Relaxed structures from a DFT study of interstitial H near the interface of Hf0.5Zr0.5O2/SiO2 on Si(001)

They can include metastable forms and reference structures, such as a clean host or a free molecule. Learned potentials proposed many of the starting structures, and made any amorphous part.

A periodic cell (H5Hf17O130Si122Zr16, charge +1), relaxed in HSE06:
290
Lattice="10.8885 0 0 0 10.8885 0 1.0861 -0.355 38.0228" pbc="T T T"
O 2.875 2.719 0.136
O 8.323 8.087 0.191
Si 4.048 3.844 0.305
Si 9.459 9.248 0.281
Si 1.619 1.723 0.43
Si 2.009 7.045 0.398
Si 4.107 9.376 0.435
Si 7.2 6.958 0.511
Si 7.507 1.778 0.596
Si 9.179 3.55 0.629
Si 2.837 0.042 1.63
Si 0.244 8.138 1.558
Si 8.484 -0.002 1.728
Si 5.678 2.769 1.676
Si 3.033 5.451 1.73
Si 8.312 5.37 1.805
Si 5.636 8.183 1.755
Si 0.113 2.747 1.858
Si 4.275 1.368 2.993
Si 9.787 6.782 3.006
Si 1.533 9.524 3.01
Si 1.565 4.146 3.078
Si 4.348 6.79 3.139
Si 7.037 9.557 3.061
Si 9.792 1.278 3.198
Si 6.932 4.094 3.171
Si 5.635 0.017 4.394
Si 2.931 2.73 4.386
Si 8.358 2.695 4.442
Si 0.218 5.479 4.446
Si 2.918 8.18 4.391
Si 8.409 8.153 4.378
Si 5.65 5.457 4.545
Si 0.262 10.826 4.504
Si 1.611 1.365 5.796
Si 6.988 1.355 5.785
Si 4.255 4.072 5.81
Si 9.739 4.081 5.779
Si 1.573 6.837 5.785
Si 7.063 6.827 5.813
Si 4.289 9.534 5.769
Si 9.739 9.488 5.802
Si 8.367 -0.01 7.117
Si 0.219 2.722 7.136
Si 5.643 2.721 7.141
Si 2.914 5.466 7.138
Si 5.667 8.184 7.142
Si 2.957 0.011 7.164
Si 8.399 5.44 7.167
Si 0.211 8.151 7.167
Si 4.32 1.373 8.527
Si 9.721 1.355 8.478
Si 1.566 4.11 8.494
Si 7.004 4.075 8.499
Si 4.298 6.804 8.494
Si 9.75 6.801 8.54
Si 1.575 9.522 8.501
Si 7.032 9.541 8.507
Si 11.061 -0.026 9.828
Si 2.96 2.78 9.837
Si 5.7 0.02 9.871
Si 8.352 2.702 9.853
Si 5.653 5.441 9.86
Si 11.105 5.438 9.887
Si 2.957 8.177 9.858
Si 8.373 8.173 9.878
Si 1.566 1.376 11.071
Si 9.689 4.081 11.195
Si 1.591 6.818 11.219
Si 6.992 6.812 11.219
Si 4.359 9.531 11.199
Si 7.032 1.355 11.288
Si 4.322 4.102 11.271
Si 9.711 9.534 11.266
Si 2.973 0.085 12.398
Si 11.064 2.651 12.429
Si 2.973 5.515 12.603
Si 8.345 5.462 12.571
Si 5.687 8.177 12.63
Si 11.115 8.172 12.577
Si 8.336 -0.042 12.695
Si 5.682 2.728 12.655
Si 1.534 4.04 13.701
Si 1.675 9.607 13.743
Si 4.285 1.311 13.926
Si 9.789 1.324 13.928
Si 9.734 6.817 13.93
Si 7.019 4.123 14.022
Si 4.263 6.917 14.05
Si 7.009 9.477 14.15
Si 2.628 2.519 15.057
Si 10.938 5.179 15.059
Si 0.568 0.189 15.156
Si 8.73 2.972 15.185
Si 3.289 8.775 15.212
Si 5.102 10.398 15.228
Si 5.865 5.768 15.312
Si 8.246 7.85 15.463
O 1.573 1.396 15.6
O 9.846 4.086 15.671
O 7.069 6.767 15.77
H 0.833 5.802 16.148
O 3.051 3.336 16.401
O 8.175 2.212 16.525
H 5.377 -0.063 16.63
O 11.216 10.259 16.563
O 5.138 5.403 16.727
O 2.508 8.664 16.687
O 8.912 8.11 16.958
Si 1.301 9.373 17.525
Si 2.589 3.401 17.943
O 6.479 3.554 17.943
Si 7.871 2.736 18.018
O 10.041 5.943 18.002
O 1.073 4.008 18.081
Si 5.315 4.655 18.132
Si 9.8 7.533 18.192
O 11.238 8.267 18.224
O 9.227 3.505 18.509
O 2.652 1.922 18.568
O 3.826 4.217 18.633
Si 10.507 4.521 18.632
O 1.975 10.271 18.696
O 7.496 1.524 18.996
O 5.928 5.583 19.318
Si 2.057 0.776 19.51
O 9.044 7.772 19.645
O 11.441 1.265 19.904
O 6.654 10.116 20.009
O 10.723 4.759 20.215
Si 7.529 0.58 20.286
O 9.114 0.264 20.516
Si 6.365 5.22 20.829
O 2.926 0.625 20.865
Si 10.392 1.042 21.081
O 7.818 4.597 21.136
Si 9.215 8.016 21.238
Hf 6 8.817 21.311
O 5.281 4.184 21.483
O 6.341 6.69 21.536
O 10.371 8.982 21.644
O 7.057 1.252 21.672
O 3.262 5.796 21.726
Zr 9.73 4.496 21.818
O 10.041 2.43 21.922
O 4.156 8.272 21.97
O 7.856 8.577 22.041
O 9.349 6.617 22.11
O 2.844 3.19 22.205
Si 3.892 4.399 22.238
O 1.562 7.725 22.213
O 11.066 0.314 22.372
Si 3.027 7.218 22.435
O 5.465 10.257 22.629
Hf 3.116 1.084 22.762
O 11.281 4.817 23.19
Zr 0.706 9.266 23.163
Zr 7.582 6.653 23.35
O 2.608 10.015 23.32
Hf 6.583 0.874 23.558
O 4.869 1.922 23.603
O 1.596 1.859 23.772
O 3.847 4.613 23.9
O 6.463 5.038 23.881
Hf 10.442 1.584 23.968
O 8.412 2.004 24.042
O 8.853 4.903 23.983
O 3.343 7.224 24.11
O 5.88 7.623 24.116
Hf 1.847 3.861 24.219
Zr 4.45 9.22 24.169
O 11.473 7.871 24.731
O 10.644 -0.214 24.801
Zr 10.429 6.064 24.758
O 8.715 7.475 24.827
Hf 5.034 5.947 25.042
O 6.23 10.185 24.963
Zr 7.512 3.642 25.054
O 3.706 0.346 25.174
O 11.002 3.088 25.313
O 1.378 5.51 25.5
O 6.566 1.717 25.561
Zr 4.531 2.211 25.756
O 2.704 3.043 25.956
O 5.593 4.05 25.998
Hf 2.148 7.341 26.071
O 3.706 8.786 26.094
O 6.698 6.311 26.394
O 9.785 6.031 26.649
O 3.758 6.061 26.585
O 8.627 9.786 26.578
Zr 6.83 -0.226 26.819
Hf 8.305 7.615 26.823
Hf 10.544 10.458 26.838
O 1.471 0.799 26.96
O 7.993 3.771 26.967
O 1.282 9.144 26.955
Zr 3.038 10.488 26.983
O 9.949 1.488 27.131
Hf 0.938 2.735 27.197
O 4.721 0.932 27.422
O 6.559 8.829 27.668
Zr 6.497 4.952 27.927
O 1.868 6.873 28.117
O 9.967 7.955 28.09
O 7.277 1.18 28.236
O 10.397 3.945 28.272
Hf 8.873 2.548 28.42
O 2.249 3.759 28.41
O 4.915 3.7 28.524
Zr 3.343 5.477 28.562
O 8.037 6.172 28.626
Hf 9.98 5.901 28.774
O 5.196 6.421 28.93
O 10.62 10.348 28.946
O 2.78 9.717 28.985
Zr 11.713 8.534 29.061
Zr 5.606 1.932 29.253
O 0.884 1.887 29.486
O 7.303 3.496 29.488
Hf 5.76 8.334 29.478
O 5.428 10.47 29.72
O 3.759 1.534 29.986
O 11.04 6.962 30.2
Hf 2.348 2.969 30.302
O 9.205 1.895 30.36
O 2.888 5.105 30.457
O 7.29 8.037 30.577
Hf 3.644 10.385 30.605
Zr 10.918 0.471 30.677
O 9.512 4.666 30.871
O 4.427 8.494 31.007
O 0.886 9.379 30.987
O 5.881 2.595 31.348
H 7.322 5.808 31.26
Zr 8.004 3.144 31.445
O 1.985 0.881 31.683
O 1.043 3.708 31.752
O 7.102 5.245 32.019
Si 10.567 4.514 32.074
Si 7.703 8.451 32.081
O 3.506 3.406 32.164
Hf 11.152 7.88 32.242
O 9.158 7.881 32.317
O 7.495 10.019 32.321
O 9.903 0.156 32.392
O 2.38 7.234 32.352
Si 4.845 2.642 32.609
Zr 2.485 5.198 32.559
O 7.816 1.716 32.743
O 11.214 5.833 32.72
O 3.229 9.882 32.783
Si 8.431 0.26 33.034
O 4.294 1.15 32.961
O 6.525 7.727 33.026
Si 2.778 0.522 33.077
O 4.768 6.017 33.074
Hf 4.012 8.008 33.078
O 9.763 3.603 33.183
Si 6.372 6.092 33.273
O 5.47 3.366 33.93
O 11.18 8.724 34.027
O 1.955 0.809 34.392
O 2.458 5.251 34.503
O 8.241 0.047 34.638
O 7.258 5.753 34.564
Si 10.015 3.421 34.847
O 3.396 7.66 34.922
O 11.547 2.895 35.16
O 8.834 2.465 35.338
O 9.265 7.445 35.319
O 3.517 2.562 35.394
O 9.659 4.887 35.41
Si 1.994 1.967 35.541
Si 5.141 2.825 35.467
Si 10.749 8.144 35.465
O 6.222 1.595 35.577
Si 8.522 6.038 35.594
Si 2.442 6.485 35.555
Si 7.821 1.233 35.664
O 11.817 6.986 35.813
O 5.464 3.811 36.716
O 10.797 9.219 36.699
O 1.908 1.267 36.989
O 2.872 5.91 37.001
O 7.856 6 37.061
O 8.145 0.787 37.162
H 5.837 9.588 37.241
H 10.731 3.597 37.309
O 4.109 7.89 37.978

A periodic cell (H5Hf17O130Si122Zr16, charge +1), relaxed in HSE06:
290
Lattice="10.8885 0 0 0 10.8885 0 1.0861 -0.355 38.0228" pbc="T T T"
O 2.859 2.696 0.157
O 8.322 8.075 0.204
Si 4.035 3.82 0.314
Si 9.456 9.236 0.274
Si 2.005 7.042 0.394
Si 4.11 9.368 0.449
Si 1.614 1.688 0.459
Si 7.195 6.952 0.532
Si 7.495 1.76 0.626
Si 9.164 3.535 0.653
Si 0.241 8.131 1.56
Si 2.84 0.024 1.657
Si 5.667 2.759 1.695
Si 3.025 5.441 1.726
Si 8.487 10.87 1.74
Si 8.305 5.361 1.823
Si 5.634 8.175 1.774
Si 0.107 2.733 1.87
Si 4.272 1.357 3.014
Si 9.785 6.774 3.014
Si 1.527 9.509 3.023
Si 1.56 4.138 3.082
Si 4.339 6.777 3.145
Si 7.036 9.549 3.075
Si 9.788 1.267 3.211
Si 6.924 4.086 3.186
Si 5.635 0.008 4.408
Si 2.925 2.724 4.396
Si 8.407 8.144 4.388
Si 2.912 8.166 4.401
Si 8.352 2.684 4.452
Si 0.216 5.471 4.452
Si 0.259 10.816 4.516
Si 5.642 5.45 4.556
Si 6.985 1.347 5.798
Si 1.606 1.357 5.805
Si 4.248 4.064 5.819
Si 9.734 4.073 5.784
Si 1.568 6.827 5.795
Si 7.058 6.819 5.821
Si 4.285 9.523 5.777
Si 9.735 9.479 5.812
Si 8.364 -0.018 7.126
Si 0.214 2.715 7.143
Si 5.638 2.715 7.149
Si 2.91 5.458 7.147
Si 5.663 8.177 7.15
Si 2.954 0.003 7.17
Si 8.395 5.432 7.172
Si 0.207 8.143 7.174
Si 9.717 1.349 8.485
Si 4.316 1.366 8.533
Si 1.561 4.103 8.501
Si 7 4.069 8.505
Si 4.294 6.797 8.501
Si 9.745 6.793 8.546
Si 1.571 9.516 8.506
Si 7.028 9.535 8.513
Si 11.058 -0.033 9.833
Si 2.956 2.774 9.842
Si 5.697 0.015 9.875
Si 8.348 2.697 9.857
Si 5.65 5.435 9.864
Si 11.101 5.433 9.892
Si 2.953 8.171 9.862
Si 8.37 8.167 9.882
Si 1.562 1.37 11.075
Si 9.684 4.077 11.198
Si 1.586 6.814 11.222
Si 6.989 6.809 11.222
Si 4.355 9.528 11.201
Si 7.029 1.351 11.292
Si 4.319 4.097 11.274
Si 9.708 9.529 11.27
Si 2.97 0.081 12.401
Si 11.06 2.646 12.43
Si 2.97 5.511 12.603
Si 8.342 5.461 12.572
Si 5.684 8.176 12.63
Si 11.112 8.169 12.58
Si 8.333 -0.046 12.698
Si 5.68 2.724 12.657
Si 1.53 4.036 13.698
Si 1.672 9.604 13.745
Si 4.283 1.307 13.928
Si 9.785 1.321 13.93
Si 9.731 6.815 13.933
Si 7.015 4.123 14.021
Si 4.258 6.917 14.045
Si 7.005 9.475 14.151
Si 2.625 2.516 15.052
Si 10.938 5.176 15.056
Si 0.566 0.188 15.158
Si 8.728 2.973 15.181
Si 3.288 8.773 15.212
Si 5.099 10.395 15.23
Si 5.86 5.77 15.305
Si 8.241 7.848 15.464
O 1.57 1.395 15.601
O 9.846 4.082 15.671
O 7.065 6.765 15.774
H 0.84 5.797 16.142
O 3.049 3.339 16.392
O 8.165 2.218 16.52
H 5.374 -0.067 16.633
O 11.216 10.258 16.565
O 5.118 5.409 16.714
O 2.509 8.662 16.688
O 8.907 8.115 16.959
Si 1.302 9.371 17.525
Si 2.583 3.401 17.932
O 6.476 3.578 17.936
Si 7.861 2.749 18.009
O 10.038 5.941 17.976
O 1.066 4.004 18.071
Si 5.301 4.667 18.12
Si 9.801 7.529 18.184
O 11.239 8.262 18.22
O 9.22 3.509 18.507
O 2.648 1.92 18.553
O 3.817 4.218 18.626
Si 10.502 4.524 18.617
O 1.974 10.269 18.698
O 7.476 1.542 18.988
O 5.902 5.607 19.302
Si 2.053 0.779 19.5
O 9.056 7.751 19.644
O 11.437 1.269 19.893
O 6.642 10.133 19.991
O 10.716 4.777 20.198
Si 7.523 0.591 20.27
O 9.108 0.266 20.483
Si 6.341 5.246 20.811
O 2.924 0.641 20.855
Si 10.377 1.05 21.06
O 7.802 4.645 21.119
Si 9.232 8.02 21.232
Hf 5.995 8.84 21.299
O 5.277 4.197 21.476
O 6.307 6.708 21.527
O 10.381 8.999 21.623
O 7.069 1.265 21.661
O 3.267 5.815 21.734
Zr 9.708 4.487 21.787
O 10.014 2.436 21.889
O 4.15 8.298 21.962
O 7.857 8.571 22.007
O 9.387 6.633 22.132
O 2.847 3.211 22.203
Si 3.897 4.419 22.245
O 1.556 7.732 22.225
O 11.043 0.333 22.36
Si 3.028 7.239 22.438
O 5.475 10.277 22.616
Hf 3.123 1.107 22.747
O 11.27 4.794 23.14
Zr 0.716 9.311 23.145
Zr 7.562 6.653 23.317
O 2.618 10.042 23.303
Hf 6.591 0.903 23.548
O 4.873 1.945 23.589
O 1.591 1.868 23.745
O 3.852 4.623 23.909
O 6.454 5.045 23.893
Hf 10.439 1.599 23.963
O 8.415 2.036 24.039
O 8.846 4.926 23.952
O 3.349 7.248 24.107
O 5.879 7.634 24.115
Hf 1.84 3.872 24.205
Zr 4.458 9.242 24.163
Zr 10.45 6.142 24.6
O 11.473 7.949 24.717
O 10.657 -0.185 24.806
O 8.693 7.531 24.756
O 6.224 10.221 24.946
Zr 7.531 3.675 25.078
Hf 5.037 5.967 25.058
O 3.709 0.37 25.168
O 11.008 3.082 25.313
O 1.369 5.56 25.398
O 6.572 1.752 25.551
Zr 4.533 2.253 25.729
O 2.699 3.06 25.938
O 5.6 4.079 26.027
Hf 2.133 7.367 26.054
O 3.714 8.804 26.082
O 6.715 6.332 26.395
O 9.82 6.086 26.497
O 8.608 9.851 26.514
O 3.734 6.1 26.585
Hf 8.301 7.68 26.746
Zr 6.829 -0.168 26.802
Hf 10.536 10.444 26.847
O 1.475 0.799 26.954
O 8.011 3.791 26.991
O 1.33 9.175 26.956
Zr 3.055 10.51 26.972
O 9.954 1.489 27.179
Hf 0.937 2.721 27.196
O 4.734 0.985 27.403
O 6.562 8.868 27.619
O 10.026 8.086 27.909
Zr 6.551 5.003 27.97
O 1.736 6.796 28.063
O 7.291 1.206 28.252
O 10.419 3.986 28.277
O 2.268 3.762 28.377
Hf 8.889 2.574 28.476
Zr 3.366 5.473 28.548
Hf 10.147 5.996 28.515
O 8.18 6.199 28.548
O 4.92 3.765 28.553
O 5.221 6.462 28.906
O 2.799 9.696 28.988
O 10.63 10.377 28.965
Zr 0.846 8.593 29.056
Zr 5.593 1.949 29.23
Hf 5.793 8.387 29.449
O 0.892 1.902 29.462
O 7.296 3.501 29.516
O 5.422 10.507 29.694
O 3.732 1.531 29.95
O 10.994 7.012 30.128
Hf 2.349 2.982 30.272
O 9.269 2.004 30.415
O 2.865 5.114 30.433
O 7.38 8.189 30.463
Hf 3.646 10.395 30.61
Zr 10.906 0.513 30.696
O 4.471 8.524 30.995
O 0.886 9.383 30.992
O 9.495 4.785 31.058
O 5.83 2.486 31.342
H 9.014 5.606 31.287
Zr 7.848 3.145 31.532
O 1.966 0.856 31.688
O 1.036 3.673 31.736
Si 7.734 8.336 32.029
O 3.508 3.378 32.131
Si 10.639 4.464 32.235
O 7.112 4.937 32.177
O 9.163 7.665 32.238
Hf 11.177 7.86 32.218
O 2.418 7.227 32.318
O 9.887 0.132 32.387
O 7.548 9.874 32.445
Si 4.81 2.581 32.617
Zr 2.585 5.201 32.566
O 7.766 1.633 32.755
O 11.279 5.82 32.764
O 3.204 9.833 32.781
O 6.514 7.563 32.863
O 4.247 1.099 32.964
O 4.738 5.938 33.023
Hf 4.084 7.972 33.038
Si 8.429 0.199 33.07
Si 2.734 0.462 33.089
Si 6.386 5.919 33.21
O 9.821 3.544 33.281
O 5.424 3.29 33.945
O 11.103 8.717 33.988
O 1.914 0.771 34.403
O 2.473 5.219 34.506
O 7.184 5.799 34.62
O 8.28 0.033 34.684
O 3.438 7.627 34.881
Si 10.006 3.398 34.952
O 11.537 2.857 35.253
O 9.245 7.423 35.332
O 3.498 2.494 35.425
O 8.805 2.455 35.411
Si 10.724 8.127 35.444
Si 5.12 2.762 35.487
O 9.619 4.877 35.452
Si 2.459 6.48 35.53
O 6.209 1.54 35.6
Si 1.977 1.905 35.579
Si 8.467 6.032 35.612
Si 7.812 1.2 35.705
O 11.833 6.996 35.747
O 5.449 3.764 36.722
O 10.789 9.194 36.688
O 1.909 1.187 37.019
O 2.86 5.924 36.992
O 7.831 5.996 37.094
O 8.121 0.749 37.205
H 10.71 3.593 37.334
H 5.841 9.587 37.261
O 4.11 7.887 37.985

A periodic cell (H5Hf17O130Si122Zr16, net moment 1 μB), relaxed in HSE06:
290
Lattice="10.8885 0 0 0 10.8885 0 1.0861 -0.355 38.0228" pbc="T T T"
O 2.872 2.721 0.171
O 8.339 8.12 0.232
Si 4.046 3.848 0.303
Si 9.484 9.271 0.281
Si 1.611 1.724 0.432
Si 2.024 7.054 0.385
Si 4.122 9.393 0.444
Si 7.226 6.976 0.519
Si 7.525 1.805 0.601
Si 9.193 3.577 0.639
Si 2.844 0.054 1.638
Si 0.262 8.148 1.558
Si 8.5 0.019 1.73
Si 5.686 2.784 1.678
Si 3.042 5.462 1.728
Si 8.325 5.389 1.824
Si 5.651 8.195 1.761
Si 0.12 2.76 1.867
Si 4.286 1.381 2.997
Si 9.804 6.798 3.014
Si 1.544 9.531 3.016
Si 1.576 4.159 3.081
Si 4.357 6.802 3.14
Si 7.051 9.574 3.062
Si 9.799 1.294 3.208
Si 6.939 4.108 3.178
Si 5.645 0.028 4.397
Si 2.941 2.742 4.39
Si 2.928 8.189 4.397
Si 8.42 8.168 4.382
Si 8.364 2.707 4.45
Si 0.23 5.489 4.452
Si 0.271 10.837 4.508
Si 5.656 5.47 4.551
Si 1.619 1.375 5.8
Si 6.995 1.365 5.793
Si 4.262 4.084 5.816
Si 9.746 4.093 5.785
Si 1.582 6.847 5.793
Si 7.072 6.84 5.816
Si 4.299 9.544 5.774
Si 9.748 9.5 5.809
Si 8.374 0 7.124
Si 0.226 2.73 7.141
Si 5.649 2.731 7.148
Si 2.921 5.474 7.146
Si 5.675 8.194 7.147
Si 2.964 0.02 7.168
Si 8.405 5.451 7.172
Si 0.218 8.16 7.173
Si 4.325 1.382 8.533
Si 9.727 1.364 8.485
Si 1.572 4.118 8.5
Si 7.011 4.085 8.505
Si 4.306 6.813 8.501
Si 9.756 6.809 8.546
Si 1.582 9.531 8.506
Si 7.039 9.55 8.513
Si 11.067 -0.019 9.835
Si 2.964 2.787 9.844
Si 5.704 0.028 9.877
Si 8.358 2.71 9.859
Si 5.658 5.448 9.867
Si 11.109 5.445 9.893
Si 2.962 8.184 9.864
Si 8.377 8.179 9.884
Si 1.569 1.383 11.079
Si 9.693 4.088 11.204
Si 1.595 6.825 11.224
Si 6.997 6.818 11.227
Si 4.364 9.539 11.206
Si 7.036 1.363 11.294
Si 4.326 4.109 11.278
Si 9.716 9.54 11.272
Si 2.976 0.09 12.407
Si 11.067 2.657 12.439
Si 2.976 5.521 12.61
Si 8.346 5.465 12.58
Si 5.689 8.184 12.637
Si 11.118 8.176 12.582
Si 8.338 -0.037 12.7
Si 5.685 2.733 12.663
Si 1.538 4.046 13.711
Si 1.677 9.61 13.748
Si 4.287 1.317 13.935
Si 9.789 1.327 13.935
Si 9.737 6.82 13.935
Si 7.019 4.127 14.034
Si 4.263 6.925 14.056
Si 7.011 9.482 14.156
Si 2.629 2.522 15.069
Si 10.939 5.183 15.068
Si 0.567 0.188 15.163
Si 8.729 2.97 15.197
Si 3.289 8.782 15.222
Si 5.105 10.404 15.236
Si 5.86 5.773 15.322
Si 8.249 7.852 15.469
O 1.572 1.396 15.597
O 9.846 4.087 15.668
O 7.069 6.772 15.768
H 0.835 5.805 16.157
O 3.045 3.332 16.414
O 8.178 2.204 16.531
H 5.383 -0.056 16.636
O 11.217 10.259 16.567
O 5.125 5.417 16.731
O 2.506 8.671 16.692
O 8.918 8.11 16.955
Si 1.3 9.378 17.54
O 6.478 3.567 17.909
Si 7.862 2.738 18.025
Si 2.583 3.397 17.961
O 10.043 5.942 18
O 1.068 4.007 18.086
Si 5.314 4.661 18.136
Si 9.797 7.53 18.201
O 11.236 8.266 18.224
O 9.223 3.505 18.502
O 2.65 1.921 18.586
O 3.825 4.219 18.633
Si 10.502 4.522 18.649
O 1.976 10.278 18.702
O 7.46 1.539 19.004
O 5.931 5.583 19.315
Si 2.058 0.775 19.539
O 9.027 7.773 19.636
O 11.44 1.261 19.916
O 6.64 10.115 20.004
O 10.716 4.761 20.224
Si 7.517 0.578 20.289
O 9.108 0.272 20.478
Si 6.367 5.224 20.834
O 2.926 0.617 20.886
Si 10.376 1.041 21.084
O 7.814 4.582 21.115
Si 9.2 8.017 21.234
Hf 5.99 8.828 21.329
O 5.273 4.192 21.474
O 6.352 6.698 21.526
O 10.373 8.973 21.611
O 7.061 1.236 21.681
O 3.249 5.789 21.713
Zr 9.717 4.492 21.839
O 10.026 2.43 21.914
O 4.143 8.265 21.928
O 7.855 8.595 22.043
O 9.325 6.615 22.094
O 2.849 3.177 22.206
Si 3.884 4.398 22.237
O 1.552 7.72 22.192
O 11.023 0.301 22.376
Si 3.017 7.216 22.417
O 5.426 10.277 22.627
Hf 3.128 1.072 22.798
O 11.274 4.81 23.187
Zr 0.689 9.251 23.157
O 2.584 9.997 23.311
Zr 7.579 6.662 23.364
Hf 6.577 0.875 23.576
O 4.877 1.943 23.611
O 1.582 1.848 23.759
O 3.835 4.623 23.892
O 6.459 5.041 23.863
Hf 10.429 1.574 23.98
O 8.403 2.004 24.04
O 8.847 4.899 23.972
O 3.337 7.233 24.087
O 5.871 7.634 24.095
Hf 1.841 3.853 24.222
Zr 4.432 9.224 24.173
O 11.461 7.852 24.713
O 10.624 -0.226 24.796
Zr 10.414 6.044 24.784
O 8.717 7.469 24.832
Hf 5.032 5.947 25.034
O 6.227 10.182 24.955
O 3.699 0.344 25.131
Zr 7.499 3.641 25.065
O 10.995 3.086 25.308
O 1.372 5.5 25.498
O 6.564 1.711 25.569
Zr 4.53 2.208 25.775
O 2.699 3.031 25.946
O 5.578 4.044 25.978
Hf 2.138 7.339 26.059
O 3.693 8.786 26.08
O 6.704 6.281 26.363
O 3.736 6.053 26.547
O 8.615 9.772 26.588
O 9.777 6.014 26.663
Zr 6.812 -0.247 26.83
Hf 8.295 7.597 26.841
Hf 10.525 10.46 26.843
O 1.461 0.795 26.928
O 1.26 9.138 26.934
O 7.983 3.76 26.964
Zr 3.017 10.482 26.977
O 9.941 1.487 27.127
Hf 0.922 2.732 27.21
O 4.71 0.899 27.402
O 6.53 8.803 27.642
Zr 6.494 4.927 27.93
O 1.882 6.888 28.101
O 9.953 7.93 28.107
O 7.273 1.158 28.235
O 10.384 3.939 28.268
O 2.242 3.769 28.39
Hf 8.873 2.524 28.461
O 4.916 3.663 28.505
Zr 3.331 5.486 28.538
O 8.006 6.19 28.609
Hf 9.944 5.881 28.824
O 5.18 6.423 28.829
O 10.612 10.344 28.934
O 2.758 9.718 28.957
Zr 11.699 8.527 29.054
Zr 5.612 1.901 29.269
O 0.917 1.879 29.447
O 7.297 3.482 29.483
Hf 5.809 8.323 29.494
O 5.41 10.455 29.694
O 3.749 1.508 29.968
O 11.065 6.946 30.195
O 9.252 1.88 30.344
Hf 2.367 2.969 30.282
O 2.922 5.104 30.438
O 7.444 8.309 30.462
Hf 3.62 10.365 30.588
Zr 10.889 0.497 30.661
O 9.556 4.667 30.836
H 5.874 6.289 30.754
O 4.432 8.491 30.982
O 0.895 9.37 30.97
O 5.859 2.514 31.336
Zr 7.932 3.253 31.492
O 1.978 0.863 31.682
O 1.074 3.703 31.729
Si 10.597 4.51 32.05
Si 7.749 8.453 32.038
O 3.52 3.39 32.146
O 7.116 4.942 32.22
Hf 11.183 7.875 32.233
O 2.426 7.222 32.341
O 9.201 7.877 32.302
O 9.904 0.143 32.384
O 7.493 9.989 32.441
Zr 2.53 5.194 32.55
Si 4.842 2.61 32.608
O 7.831 1.736 32.738
O 11.253 5.826 32.7
O 3.233 9.854 32.773
O 6.551 7.628 32.857
Si 8.439 0.281 33.04
O 4.275 1.132 32.985
Hf 4.083 7.972 33.046
Si 2.766 0.488 33.073
O 4.777 5.985 33.079
O 9.813 3.605 33.177
Si 6.422 5.982 33.21
O 5.439 3.322 33.946
O 11.218 8.724 34.028
O 1.947 0.794 34.396
O 2.46 5.249 34.504
O 7.223 5.881 34.624
O 8.3 0.103 34.66
Si 10.02 3.457 34.834
O 3.436 7.66 34.905
O 11.539 2.892 35.188
O 3.506 2.539 35.436
O 8.822 2.536 35.364
O 9.668 4.93 35.385
O 9.294 7.482 35.358
Si 1.98 1.951 35.542
Si 5.129 2.804 35.474
Si 2.475 6.496 35.534
Si 10.785 8.159 35.465
O 6.229 1.593 35.617
Si 8.523 6.08 35.586
Si 7.841 1.275 35.669
O 11.859 7.012 35.837
O 5.451 3.804 36.723
O 10.831 9.237 36.71
O 1.896 1.256 37.003
O 2.908 5.923 36.992
O 7.903 6.007 37.084
O 8.174 0.822 37.171
H 10.749 3.64 37.327
H 5.855 9.612 37.258
O 4.123 7.909 37.994
